Relaxed surfaces of InBrPb2Te2 (Cmcm)

Miller indices refer to the conventional cell with roughly a = 4.5 Å, b = 12.6 Å, c = 13.9 Å. A slab's termination, or an adsorbate's site, needn't be the most stable one. Unless it was free, the lattice is the bulk crystal's, which may come from another functional.

A (010) slab (4 Br, 4 In, 8 Pb and 8 Te atoms), relaxed in r2SCAN+rVV10:
24
Lattice="4.501 0 0 0 13.8973 0 0 0 24.5926" pbc="T T F"
In 0 10.423 7.215
Te 2.251 8.011 7.591
Te 2.251 12.835 7.591
Pb 0 1.084 7.706
Pb 0 5.864 7.706
Br 2.251 3.474 8.042
Br 0 10.423 10.245
Pb 2.251 8.043 10.615
Pb 2.251 12.803 10.615
Te 0 1.098 10.703
Te 0 5.851 10.703
In 2.251 3.474 11.076
In 2.251 10.423 13.517
Te 0 8.046 13.89
Te 0 12.8 13.89
Pb 2.251 1.094 13.977
Pb 2.251 5.855 13.977
Br 0 3.474 14.347
Br 2.251 10.423 16.551
Pb 0 8.033 16.886
Pb 0 12.813 16.886
Te 2.251 1.062 17.001
Te 2.251 5.887 17.001
In 0 3.474 17.378

A (041) slab (8 Br, 8 In, 16 Pb and 16 Te atoms), relaxed in r2SCAN+rVV10 with the first 26 atoms held:
48
Lattice="4.501 0 0 2.2505 28.4955 0 0 0 29.5324" pbc="T T F"
Te 2.251 21.667 11.581
Pb 2.251 7.452 11.692
In 4.501 19.45 12.538
Br 4.501 5.224 12.636
Te 2.251 17.037 12.628
Pb 2.251 2.807 12.741
Pb 4.501 14.901 13.133
Te 4.501 0.672 13.246
Br 2.251 12.484 13.239
In 4.501 26.754 13.336
Pb 4.501 10.257 14.182
Te 2.251 24.537 14.293
Te 2.251 8.112 14.644
Pb 4.501 22.392 14.755
In 4.501 5.894 15.601
Te 2.251 3.481 15.691
Br 2.251 20.164 15.699
Pb 4.501 17.747 15.804
Pb 4.501 1.346 16.196
Te 2.251 15.612 16.31
Br 4.501 27.424 16.302
In 4.501 13.199 16.4
Pb 2.251 25.197 17.246
Te 2.251 10.981 17.356
Te 4.501 23.052 17.708
Pb 4.501 8.836 17.818
In 2.25 25.327 7.527
Te 4.501 23.14 8.116
Pb 2.25 20.991 8.717
Br 4.501 18.793 9.492
Pb 2.25 16.315 9.731
Te 4.501 14.23 10.17
In 2.251 11.785 10.286
Br 2.25 25.98 10.307
Pb 4.502 23.882 11.097
Te 4.501 9.552 11.228
Br 2.252 6.605 18.743
In 2.25 20.857 18.662
Te 4.501 18.401 18.761
Pb 4.503 4.056 18.878
Pb 2.251 16.316 19.212
Te 2.253 1.969 19.328
Br 4.502 13.857 19.373
Pb 2.252 11.633 20.261
Te 4.502 9.529 20.784
In 2.252 7.309 21.608
Te 4.504 4.831 21.883
Pb 2.254 2.794 22.165

A (021) slab (4 Br, 4 In, 8 Pb and 8 Te atoms), relaxed in r2SCAN+rVV10 with the first 10 atoms held:
24
Lattice="4.501 0 0 2.2505 15.2507 0 0 0 28.0482" pbc="T T F"
Te 2.251 9.828 12.236
Te 4.501 2.259 12.361
In 4.501 15.163 12.933
In 4.501 7.847 13.618
Te 2.251 5.501 14.191
Te 2.251 13.183 14.316
Pb 4.501 3.511 15.115
Pb 4.501 11.175 15.199
Br 2.251 1.165 15.704
Br 2.251 9.182 16.571
In 2.251 12.594 7.529
Te 4.501 10.563 8.535
Pb 2.251 8.577 9.569
Br 2.251 13.801 10.121
Br 4.501 6.591 10.756
Pb 4.501 11.887 11.298
Pb 2.251 4.203 11.498
Pb 2.251 14.415 17.03
Pb 4.501 6.717 17.206
Te 4.501 12.456 17.966
Te 2.251 4.754 18.051
In 2.251 10.46 19.229
Te 4.501 8.063 19.992
Pb 2.251 6.121 20.673
